Relaxed structures from a DFT study of the gas-phase silylation TaCl5 + SiH2Cl2 → Ta(SiHCl2)Cl4 + HCl

They can include metastable forms and fragments. Learned potentials proposed many of the starting structures.

A free molecule (6 Cl, 1 H, 1 Si and 1 Ta atoms, singlet), relaxed in ωB97X-D3(BJ):
9
pbc="F F F"
Ta 0.482 0.891 0.465
Cl -0.205 2.008 2.302
Cl 1.462 -0.821 1.681
Cl 2.415 1.76 -0.396
Cl -1.007 1.924 -0.943
Cl -2.545 -1.169 -1.354
Si -0.785 -1.18 -0.33
H -0.644 -2.532 0.241
Cl 0.827 -0.881 -1.667
